Relaxed structures: Fm-3m KBr(100) on Pnma SrGd2O4(001)

5 cells of KBr(100) on 3 of SrGd2O4(001), with [031] along [100]; the film is strained by +0.0% and −2.9% in the plane and +0.5% along its normal. The learned potential PET-MAD placed the film on the substrate, for up to three pairs of terminations. DFT then relaxed up to 6 Å on each side of the interface, with the rest of the substrate held and the rest of the film rigid, and the same atoms of each slab alone.

The strained slab of Fm-3m KBr(100) alone (30 Br and 30 K atoms), relaxed in r2SCAN+rVV10:
60
Lattice="0 10.0542 0 -10.3514 0 0 0 0 30.24" pbc="T T F"
Br -4.562 0.264 6.902
K -7.665 1.274 6.934
Br -0.42 2.28 6.908
Br -6.631 4.287 6.903
K -9.736 5.293 6.93
Br -2.49 6.294 6.903
K -5.589 7.301 6.933
Br -8.696 8.309 6.898
K -1.453 9.312 6.937
K -3.522 3.276 6.951
K -4.557 0.261 10.192
Br -7.664 1.268 10.201
K -0.413 2.274 10.192
Br -3.525 3.278 10.204
K -6.629 4.283 10.188
Br -9.735 5.291 10.198
K -2.488 6.295 10.187
Br -5.595 7.298 10.201
K -8.697 8.307 10.189
Br -1.454 9.313 10.203
Br -4.564 0.268 13.477
K -7.67 1.274 13.477
Br -0.423 2.279 13.477
K -3.529 3.284 13.477
Br -6.634 4.29 13.477
K -9.74 5.295 13.477
Br -2.494 6.301 13.477
K -5.599 7.306 13.477
Br -8.705 8.312 13.477
K -1.459 9.317 13.477
K -4.564 0.268 16.766
Br -7.67 1.274 16.766
K -0.423 2.279 16.766
Br -3.529 3.284 16.766
K -6.634 4.29 16.766
Br -9.74 5.295 16.766
K -2.494 6.301 16.766
Br -5.599 7.306 16.766
K -8.705 8.312 16.766
Br -1.459 9.317 16.766
Br -4.557 0.269 20.043
Br -0.416 2.28 20.043
Br -6.627 4.291 20.043
Br -2.487 6.302 20.043
Br -8.698 8.313 20.043
K -7.659 1.274 20.053
K -3.518 3.285 20.053
K -9.729 5.296 20.053
K -5.588 7.306 20.053
K -1.448 9.317 20.053
K -4.559 0.263 23.313
Br -7.665 1.269 23.342
K -0.418 2.273 23.313
Br -3.525 3.28 23.342
K -6.629 4.284 23.313
Br -9.736 5.291 23.342
K -2.488 6.295 23.313
Br -5.595 7.301 23.342
K -8.699 8.306 23.313
Br -1.454 9.312 23.342
